Relaxed surfaces of Sc2Hf3N4 (P-3m1)

Miller indices refer to the conventional cell with roughly a = 3.2 Å, c = 13.0 Å. A slab's termination, or an adsorbate's site, needn't be the most stable one. Unless it was free, the lattice is the bulk crystal's, which may come from another functional.

A (10-13) slab with H added as an adsorbate (1 H, 24 Hf, 32 N and 16 Sc atoms), relaxed in r2SCAN with the first 36 atoms held:
73
Lattice="6.3988 0 0 1.5997 15.4016 0 0 0 22.609" pbc="T T F"
N 1.6 1.793 6.349
N 4.799 1.793 6.349
Hf 3.199 3.246 6.328
Hf 6.399 3.246 6.328
Sc 3.199 0.157 6.535
Sc 6.399 0.157 6.535
N 3.199 13.949 6.532
N 6.399 13.949 6.532
N 3.199 7.637 6.748
N 6.399 7.637 6.748
N 3.199 10.884 6.673
N 6.399 10.884 6.673
Hf 1.6 12.445 6.716
Hf 4.799 12.445 6.716
Sc 1.6 9.266 6.778
Sc 4.799 9.266 6.778
Hf 1.6 6.147 6.854
Hf 4.799 6.147 6.854
Hf 1.599 1.883 8.647
Hf 4.799 1.883 8.647
N 3.199 0.277 8.689
N 6.399 0.277 8.689
N 1.6 12.493 8.793
N 4.799 12.493 8.793
Sc 3.199 14.162 8.846
Sc 6.399 14.162 8.846
N 1.6 9.346 8.923
N 4.799 9.346 8.923
Hf 3.199 10.892 8.946
Hf 6.399 10.892 8.946
N 1.6 6.142 9.033
N 4.799 6.142 9.033
Sc 3.199 7.732 9.029
Sc 6.399 7.732 9.029
Hf 3.2 4.533 9.093
Hf 6.399 4.533 9.093
Hf 3.2 0.407 11.011
Hf 6.4 0.406 11.011
Sc 1.6 12.602 11.079
Sc 4.797 12.602 11.079
N 3.199 14.192 11.092
N 6.398 14.193 11.074
Hf 1.602 9.442 11.168
Hf 4.797 9.442 11.168
N 3.2 10.996 11.187
N 6.399 10.989 11.182
Sc 1.6 6.176 11.265
Sc 4.799 6.174 11.265
N 3.2 7.843 11.317
N 6.399 7.843 11.314
N 3.198 4.656 11.422
N 6.4 4.656 11.422
Hf 4.797 3.05 11.465
Hf 1.598 3.051 11.464
Hf 6.398 14.176 13.238
Sc 3.199 11.082 13.332
Sc 6.399 11.07 13.329
Hf 3.199 14.235 13.264
Hf 3.2 7.894 13.395
Hf 6.4 7.892 13.393
N 1.597 9.453 13.439
N 4.801 9.453 13.439
N 1.603 12.708 13.36
N 4.795 12.708 13.359
Sc 3.201 4.771 13.576
Sc 6.396 4.771 13.576
N 1.6 6.385 13.579
N 4.799 6.385 13.577
Hf 3.199 1.676 13.772
Hf 6.4 1.676 13.773
N 1.6 3.146 13.752
N 4.799 3.145 13.754
H 1.599 0.491 14.517

A (10-13) slab (24 Hf, 32 N and 16 Sc atoms), relaxed in HSE06+D4 with the first 36 atoms held:
72
Lattice="6.3988 0 0 1.5997 15.4016 0 0 0 22.609" pbc="T T F"
N 1.6 1.793 6.349
N 4.799 1.793 6.349
Hf 3.199 3.246 6.328
Hf 6.399 3.246 6.328
Sc 3.199 0.157 6.535
Sc 6.399 0.157 6.535
N 3.199 13.949 6.532
N 6.399 13.949 6.532
N 3.199 7.637 6.748
N 6.399 7.637 6.748
N 3.199 10.884 6.673
N 6.399 10.884 6.673
Hf 1.6 12.445 6.716
Hf 4.799 12.445 6.716
Sc 1.6 9.266 6.778
Sc 4.799 9.266 6.778
Hf 1.6 6.147 6.854
Hf 4.799 6.147 6.854
Hf 1.599 1.883 8.647
Hf 4.799 1.883 8.647
N 3.199 0.277 8.689
N 6.399 0.277 8.689
N 1.6 12.493 8.793
N 4.799 12.493 8.793
Sc 3.199 14.162 8.846
Sc 6.399 14.162 8.846
N 1.6 9.346 8.923
N 4.799 9.346 8.923
Hf 3.199 10.892 8.946
Hf 6.399 10.892 8.946
N 1.6 6.142 9.033
N 4.799 6.142 9.033
Sc 3.199 7.732 9.029
Sc 6.399 7.732 9.029
Hf 3.2 4.533 9.093
Hf 6.399 4.533 9.093
Hf 3.199 0.402 11.003
Hf 6.399 0.402 11.003
N 3.199 14.182 11.048
N 6.399 14.182 11.048
Hf 1.6 9.451 11.132
Hf 4.799 9.451 11.132
Sc 1.6 12.6 11.056
Sc 4.799 12.6 11.056
Sc 1.599 6.178 11.242
Sc 4.799 6.178 11.242
N 3.199 11 11.172
N 6.399 11 11.172
N 3.199 7.845 11.289
N 6.399 7.845 11.289
Hf 1.6 3.051 11.447
Hf 4.799 3.051 11.447
N 3.199 4.677 11.404
N 6.399 4.677 11.404
Hf 3.2 14.191 13.228
Hf 6.399 14.191 13.228
Sc 3.2 11.077 13.291
Sc 6.399 11.077 13.291
N 1.599 12.682 13.316
N 4.799 12.682 13.316
Hf 3.199 7.901 13.356
Hf 6.399 7.901 13.356
N 1.599 9.455 13.399
N 4.799 9.455 13.399
Sc 3.199 4.786 13.534
Sc 6.399 4.786 13.534
N 1.6 6.395 13.532
N 4.799 6.395 13.532
N 1.6 3.168 13.736
N 4.799 3.168 13.736
Hf 3.2 1.697 13.762
Hf 6.399 1.697 13.762

A (10-13) slab with H added as an adsorbate (1 H, 24 Hf, 32 N and 16 Sc atoms), relaxed in HSE06+D4 with the first 36 atoms held:
73
Lattice="6.3988 0 0 1.5997 15.4016 0 0 0 22.609" pbc="T T F"
N 1.6 1.793 6.349
N 4.799 1.793 6.349
Hf 3.199 3.246 6.328
Hf 6.399 3.246 6.328
Sc 3.199 0.157 6.535
Sc 6.399 0.157 6.535
N 3.199 13.949 6.532
N 6.399 13.949 6.532
N 3.199 7.637 6.748
N 6.399 7.637 6.748
N 3.199 10.884 6.673
N 6.399 10.884 6.673
Hf 1.6 12.445 6.716
Hf 4.799 12.445 6.716
Sc 1.6 9.266 6.778
Sc 4.799 9.266 6.778
Hf 1.6 6.147 6.854
Hf 4.799 6.147 6.854
Hf 1.599 1.883 8.647
Hf 4.799 1.883 8.647
N 3.199 0.277 8.689
N 6.399 0.277 8.689
N 1.6 12.493 8.793
N 4.799 12.493 8.793
Sc 3.199 14.162 8.846
Sc 6.399 14.162 8.846
N 1.6 9.346 8.923
N 4.799 9.346 8.923
Hf 3.199 10.892 8.946
Hf 6.399 10.892 8.946
N 1.6 6.142 9.033
N 4.799 6.142 9.033
Sc 3.199 7.732 9.029
Sc 6.399 7.732 9.029
Hf 3.2 4.533 9.093
Hf 6.399 4.533 9.093
Hf 3.198 0.405 10.996
Hf 6.4 0.405 10.996
N 6.399 14.182 11.048
Hf 1.603 9.451 11.134
Hf 4.795 9.451 11.134
Sc 1.6 12.592 11.055
Sc 4.8 12.592 11.055
N 3.199 14.18 11.065
Sc 1.6 6.179 11.243
Sc 4.798 6.178 11.243
N 3.2 11.005 11.178
N 6.399 10.996 11.172
N 3.2 7.844 11.294
N 6.399 7.844 11.292
Hf 4.799 3.047 11.447
Hf 1.599 3.051 11.446
N 3.198 4.675 11.406
N 6.4 4.676 11.406
Hf 3.199 14.231 13.231
Hf 6.399 14.175 13.213
Sc 3.199 11.085 13.296
Sc 6.399 11.073 13.292
N 1.603 12.687 13.316
N 4.796 12.687 13.316
Hf 3.199 7.898 13.36
Hf 6.4 7.897 13.358
N 1.597 9.455 13.402
N 4.801 9.455 13.402
Sc 3.201 4.775 13.536
Sc 6.396 4.775 13.536
N 1.6 6.395 13.534
N 4.799 6.395 13.534
Hf 3.201 1.681 13.748
Hf 6.397 1.681 13.749
N 1.6 3.172 13.727
N 4.799 3.169 13.724
H 1.6 0.493 14.475

A (10-13) slab with Hf3N2Sc2 beyond the crystal's formula (30 Hf, 38 N and 20 Sc atoms), relaxed in r2SCAN:
88
Lattice="3.1994 0 0 0 30.8032 0 0 0 24.9416" pbc="T T F"
Hf 0 3.229 7.549
N 1.6 1.746 7.577
N 0 17.236 7.577
Hf 1.6 18.676 7.583
Sc 0 0.138 7.776
N 0 13.984 7.751
Sc 1.6 15.58 7.757
N 1.6 29.312 7.791
N 0 10.89 7.884
Hf 1.6 12.491 7.939
Sc 1.6 9.395 7.975
N 1.6 26.262 7.994
Hf 0 27.822 7.994
Hf 1.6 5.913 8.063
N 1.6 23.046 8.068
Sc 0 24.651 8.094
Hf 0 21.552 8.158
N 0 0.265 9.925
Hf 1.6 1.887 9.868
N 1.6 15.693 9.908
Hf 0 17.305 9.881
N 1.6 12.505 10.016
N 1.6 9.361 10.148
Sc 0 14.174 10.065
N 0 27.875 10.074
Sc 1.6 29.555 10.097
Hf 0 10.899 10.172
N 1.6 6.102 10.258
Sc 0 7.698 10.27
N 0 21.548 10.336
N 0 24.766 10.251
Hf 1.6 26.297 10.27
Hf 0 4.533 10.376
Hf 1.6 19.933 10.388
Sc 1.6 23.126 10.36
Hf 0 0.39 12.214
Hf 1.6 15.795 12.201
Sc 1.6 12.648 12.346
N 0 14.192 12.27
N 1.6 29.598 12.295
Hf 1.6 9.421 12.401
N 0 10.999 12.367
Sc 0 28.05 12.422
Sc 1.6 6.191 12.52
N 0 7.839 12.478
Hf 0 24.821 12.541
N 1.6 26.403 12.463
N 0 4.644 12.647
Sc 0 21.593 12.596
N 1.6 23.243 12.575
Hf 1.6 3.048 12.728
Hf 0 18.447 12.741
N 1.6 20.05 12.671
Sc 0 11.116 14.582
N 1.6 12.694 14.605
Hf 0 14.308 14.554
Hf 1.6 29.709 14.566
Hf 0 7.945 14.672
N 1.6 9.475 14.69
Sc 1.6 26.544 14.671
N 0 28.139 14.684
Sc 0 4.686 14.845
Hf 1.6 23.343 14.77
N 0 24.881 14.793
N 1.6 6.367 14.868
Sc 1.6 20.068 14.876
N 0 21.736 14.926
N 1.6 3.174 15.017
N 0 18.549 15.033
Hf 0 1.552 15.074
Hf 1.6 16.936 15.061
Sc 1.6 9.591 16.848
Hf 1.6 12.689 16.784
Hf 1.6 6.42 16.947
N 0 7.979 16.947
N 0 11.195 16.873
Hf 0 28.328 16.879
Hf 0 21.751 17.002
Sc 0 24.847 16.966
N 1.6 23.352 17.058
Sc 1.6 3.3 17.165
N 0 4.93 17.15
Sc 0 18.661 17.185
N 1.6 20.258 17.191
Hf 1.6 0.209 17.392
N 0 1.693 17.365
Hf 0 15.566 17.358
N 1.6 17.006 17.364

A (10-13) slab with Hf2N4Sc4 beyond the crystal's formula (26 Hf, 36 N and 20 Sc atoms), relaxed in r2SCAN:
82
Lattice="3.1994 0 0 0 30.8032 0 0 0 24.9416" pbc="T T F"
N 1.6 1.896 7.573
Hf 0 3.337 7.602
Sc 0 0.256 7.731
N 1.6 29.466 7.706
N 1.6 26.394 7.813
N 0 13.887 7.886
Sc 1.6 15.415 7.882
Sc 0 24.893 7.858
Hf 0 27.983 7.883
N 0 10.822 8.097
Hf 1.6 12.379 8.115
Hf 1.6 6.165 8.217
N 0 7.642 8.152
Sc 1.6 9.256 8.193
N 0 0.333 9.887
Hf 1.6 1.937 9.877
Hf 0 17.155 9.932
N 1.6 15.65 10.046
N 0 24.794 10.027
N 0 27.952 9.956
Sc 1.6 29.619 10.024
Sc 1.6 23.103 10.132
Hf 1.6 26.334 10.084
N 1.6 12.444 10.199
Sc 0 14.11 10.203
N 0 21.494 10.218
Hf 1.6 20.031 10.337
Hf 0 4.538 10.436
N 1.6 6.15 10.403
Sc 0 7.714 10.447
N 1.6 9.34 10.358
Hf 0 10.877 10.373
Hf 0 0.404 12.174
N 1.6 29.608 12.227
Hf 1.6 15.771 12.325
N 1.6 23.275 12.35
Hf 0 24.837 12.292
N 1.6 26.419 12.279
Sc 0 28.069 12.276
N 0 14.172 12.449
Sc 1.6 12.595 12.473
N 1.6 20.07 12.492
Sc 0 21.646 12.469
Hf 1.6 9.405 12.65
N 0 10.966 12.592
Hf 0 18.471 12.616
N 0 4.633 12.714
Sc 1.6 6.172 12.666
N 0 7.822 12.663
Hf 1.6 3.035 12.767
Sc 1.6 26.528 14.494
N 0 28.092 14.538
Hf 1.6 29.704 14.506
Hf 0 14.211 14.605
Hf 1.6 23.364 14.568
N 0 24.901 14.584
N 1.6 12.748 14.724
Sc 1.6 20.132 14.738
N 0 21.797 14.743
Sc 0 11.139 14.81
Sc 0 4.623 14.918
Hf 0 7.907 14.858
N 1.6 9.448 14.915
N 0 18.592 14.895
N 1.6 6.29 14.986
Hf 1.6 17.087 15.01
Hf 0 1.501 15.065
N 1.6 3.105 15.055
Sc 0 24.986 16.749
Hf 0 28.077 16.724
Hf 0 21.863 16.826
N 1.6 23.42 16.845
N 1.6 26.6 16.79
Hf 1.6 6.259 17.059
N 0 7.848 17.129
Sc 1.6 9.349 17.083
Sc 0 18.827 17.059
N 1.6 20.354 17.055
Sc 1.6 3.182 17.211
N 0 4.775 17.235
Hf 1.6 0.101 17.339
N 0 1.542 17.369

A (10-13) slab with Hf2N4Sc4 beyond the crystal's formula (26 Hf, 36 N and 20 Sc atoms), relaxed in r2SCAN:
82
Lattice="3.1994 0 0 0 30.8032 0 0 0 26.9212" pbc="T T F"
N 0 0.129 7.6
Sc 1.6 1.655 7.625
N 0 27.842 7.721
Sc 1.6 26.362 7.769
Hf 1.6 29.429 7.797
Hf 0 3.361 9.738
Hf 1.6 18.597 9.72
N 1.6 1.842 9.787
N 0 17.153 9.76
Sc 0 0.284 9.916
N 1.6 26.256 9.933
N 1.6 29.411 9.87
N 0 13.932 9.984
Sc 1.6 15.53 9.968
Sc 0 24.55 10.036
Hf 0 27.802 9.999
N 1.6 22.948 10.115
N 0 7.693 10.233
N 0 10.887 10.179
Hf 1.6 12.447 10.195
Hf 0 21.472 10.213
Hf 1.6 6.211 10.318
Sc 1.6 9.3 10.271
Hf 1.6 1.878 12.047
N 0 0.281 12.133
N 1.6 15.675 12.127
Hf 0 17.267 12.058
N 0 24.727 12.246
Hf 1.6 26.292 12.196
N 0 27.882 12.184
Sc 1.6 29.549 12.174
N 1.6 12.498 12.279
Sc 0 14.167 12.303
N 1.6 9.382 12.433
N 0 21.518 12.395
Sc 1.6 23.098 12.353
Hf 0 4.558 12.52
N 1.6 6.172 12.476
Sc 0 7.762 12.532
Hf 0 10.913 12.453
Hf 1.6 19.912 12.479
Hf 0 0.376 14.401
Hf 1.6 15.825 14.442
Sc 0 27.975 14.389
N 1.6 29.565 14.446
N 0 14.219 14.527
Hf 0 24.824 14.468
N 1.6 26.355 14.488
Sc 1.6 12.639 14.568
Sc 0 21.57 14.618
N 1.6 23.238 14.642
Sc 1.6 6.188 14.747
N 0 7.855 14.737
Hf 1.6 9.445 14.725
N 0 11.01 14.675
N 0 4.653 14.788
N 1.6 20.062 14.794
Hf 1.6 3.055 14.875
Hf 0 18.47 14.863
Sc 1.6 26.437 16.65
Hf 1.6 29.526 16.603
Hf 0 14.265 16.708
Hf 1.6 23.29 16.726
N 0 24.85 16.742
N 0 28.044 16.689
N 1.6 12.789 16.806
Hf 0 7.935 16.922
Sc 0 11.187 16.885
N 0 21.805 16.937
Sc 0 4.65 17.005
N 1.6 9.48 16.989
Sc 1.6 20.207 16.953
N 1.6 3.092 17.134
N 1.6 6.326 17.052
Hf 0 1.573 17.184
Hf 1.6 17.14 17.201
N 0 18.584 17.161
Hf 1.6 6.308 19.124
N 0 7.894 19.2
Sc 1.6 9.375 19.153
Sc 1.6 3.279 19.296
N 0 4.804 19.322

A (10-13) slab with Hf3N2Sc2 beyond the crystal's formula (15 Hf, 18 N and 10 Sc atoms), relaxed in r2SCAN:
43
Lattice="3.1994 0 0 1.5997 15.4016 0 0 0 24.9416" pbc="T T F"
N 1.6 1.785 7.576
Hf 3.199 3.252 7.562
Sc 3.199 0.159 7.767
N 3.199 13.954 7.774
N 3.199 10.872 7.932
Sc 1.6 9.381 8.026
Hf 1.6 12.469 7.973
Hf 1.6 5.938 8.096
N 3.199 0.281 9.918
Hf 1.6 1.906 9.873
N 1.6 12.495 10.049
Sc 3.199 14.167 10.082
N 1.6 9.359 10.197
Hf 3.199 10.894 10.225
N 1.6 6.114 10.291
Sc 3.199 7.7 10.328
Hf 3.199 4.539 10.396
Hf 3.199 0.396 12.204
N 3.199 14.197 12.275
N 3.199 11.005 12.424
Sc 1.6 12.648 12.377
N 3.199 7.835 12.518
Hf 1.6 9.42 12.471
Sc 1.6 6.192 12.564
Hf 1.6 3.042 12.738
N 3.199 4.643 12.667
Hf 3.199 14.301 14.546
Sc 3.199 11.139 14.614
Hf 3.199 7.946 14.717
N 1.6 9.481 14.744
N 1.6 12.726 14.65
Sc 3.199 4.673 14.86
N 1.6 6.345 14.893
N 1.6 3.157 15.024
Hf 3.199 1.532 15.069
Hf 1.6 12.901 16.846
Sc 1.6 9.459 16.916
Hf 1.6 6.371 16.969
N 3.199 7.968 17.009
Sc 1.6 3.279 17.175
N 3.199 4.886 17.168
Hf 1.6 0.187 17.38
N 3.199 1.653 17.365
